Relaxed point defects in AgZnGaS3 (Cm)

Each is one defect in a periodic cell, named by the atoms that it adds and removes. Nearby atoms may have rearranged, and its site needn't be the most stable one. Unless it was free, the lattice is the bulk crystal's, which may come from another functional.

One Ag vacancy (Ag9Ga10S30Zn10, net moment 0.8 μB), relaxed in r2SCAN:
59
Lattice="-4.9161 0 10.2052 -3.3666 -9.4965 20.3976 -3.3666 9.4965 20.3976" pbc="T T T"
S -1.243 0 7.341
Ga -2.026 -1.882 8.516
Ga -2.026 1.882 8.516
S -3.765 0 12.38
Ga -4.42 -1.856 13.589
Ga -4.42 1.856 13.589
S -3.43 -5.704 15.677
S -3.425 -1.9 15.657
S -3.425 1.9 15.657
S -3.43 5.704 15.677
Zn -3.875 -3.793 16.934
Zn -3.858 0 16.933
Zn -3.875 3.793 16.934
S -5.871 -5.702 20.762
S -5.88 -1.894 20.754
S -5.88 1.894 20.754
S -5.871 5.702 20.762
Zn -6.324 -3.796 22.018
Zn -6.394 0 22.027
Zn -6.324 3.796 22.018
S -5.107 -7.587 23.981
S -5.104 -3.791 23.976
S -5.118 0 23.959
S -5.104 3.791 23.976
S -5.107 7.587 23.981
Ag -5.829 -5.689 25.491
Ag -5.821 -1.886 25.496
Ag -5.821 1.886 25.496
Ag -5.829 5.689 25.491
S -4.621 -1.901 27.745
S -4.621 1.901 27.745
S -4.635 -5.708 27.751
S -4.635 5.708 27.751
Ga -5.335 -3.797 28.91
Ga -5.335 3.797 28.91
Ga -5.305 0 28.96
S -7.572 -3.829 29.099
S -7.55 0 29.091
S -7.572 3.829 29.099
S -7.592 -7.774 29.153
S -7.592 7.774 29.153
Ag -8.256 -5.806 30.537
Ag -8.256 5.806 30.537
Ag -8.28 -1.904 30.591
Ag -8.28 1.904 30.591
S -7.079 -5.703 32.843
S -7.059 -1.899 32.845
S -7.059 1.899 32.845
S -7.079 5.703 32.843
Ga -7.785 -3.8 34.011
Ga -7.799 0 34.006
Ga -7.785 3.8 34.011
S -6.803 0 36.058
Zn -7.194 -1.892 37.385
Zn -7.194 1.892 37.385
S -9.128 0 41.132
Zn -9.653 -1.847 42.393
Zn -9.653 1.847 42.393
Ag -9.198 0 45.884
